Relaxed point defects in Rb26Si6O25 (P3)

Each is one defect in a periodic cell, named by the atoms that it adds and removes. Nearby atoms may have rearranged, and its site needn't be the most stable one. Unless it was free, the lattice is the bulk crystal's, which may come from another functional.

One interstitial O atom (O26Rb26Si6), relaxed in r2SCAN with the lattice free:
58
Lattice="0.0017 -0.0015 -6.5665 -7.3533 -12.737 -0.001 0.0042 25.471 -6.5608" pbc="T T T"
Rb -6.669 8.525 -11.736
Rb -4.048 15.422 -11.734
Rb -4.788 12.129 -11.621
O -4.647 9.912 -10.072
O -2.749 14.526 -9.51
O -0.745 20.587 -9.511
O -2.487 8.543 -9.364
Rb -6.949 10.592 -8.802
Rb -5.696 14.145 -8.801
Rb -5.748 0.833 -8.684
Rb -5.194 7.33 -8.68
Rb -3.746 17.297 -8.679
Rb -7.348 4.241 -8.605
Si -3.783 3.551 -7.93
Si -2.376 14.236 -7.923
Si -1.18 20.411 -7.924
O -3.537 5.18 -7.795
O -1.088 13.21 -7.794
O -2.713 19.811 -7.79
Rb -0.437 4.562 -7.741
Rb -3.169 10.831 -7.744
O -2.537 2.761 -7.189
O -5.212 3.14 -7.176
O -3.681 13.55 -7.181
O -2.017 15.68 -7.17
O -0.109 19.378 -7.171
O -1.118 21.885 -7.183
Rb -5.371 -5.563 -6.852
Rb -7.203 -1.877 -6.854
Rb -2.12 7.428 -6.85
O -0.006 0.002 -5.709
Rb -5.306 5.385 -5.665
Rb -0.018 14.644 -5.668
Rb -2.008 18.173 -5.662
O -7.271 -7.086 -5.206
O -4.935 -2.759 -5.205
Rb -3.973 1.508 -5.171
O -2.494 9.838 -5.204
Rb -1.802 -1.927 -5.053
Rb -0.765 2.522 -5.048
O -4.612 -7.316 -4.821
O -6.062 -0.339 -4.823
O -4.023 7.649 -4.822
O -0.002 -0.003 -4.189
Si -6.101 -7.452 -4.099
Si -5.202 -1.561 -4.1
Si -3.397 9.006 -4.099
Rb -7.35 -4.247 -3.948
Rb -3.692 -4.899 -3.758
Rb -2.388 5.646 -3.754
Rb -1.267 11.991 -3.762
O -6.26 -8.989 -3.506
O -3.79 -0.933 -3.506
O -3.849 3.091 -2.951
O -6.155 -6.433 -2.798
O -6.058 -2.115 -2.798
Rb -2.043 0.713 -2.229
Rb -3.734 -2.672 -1.178
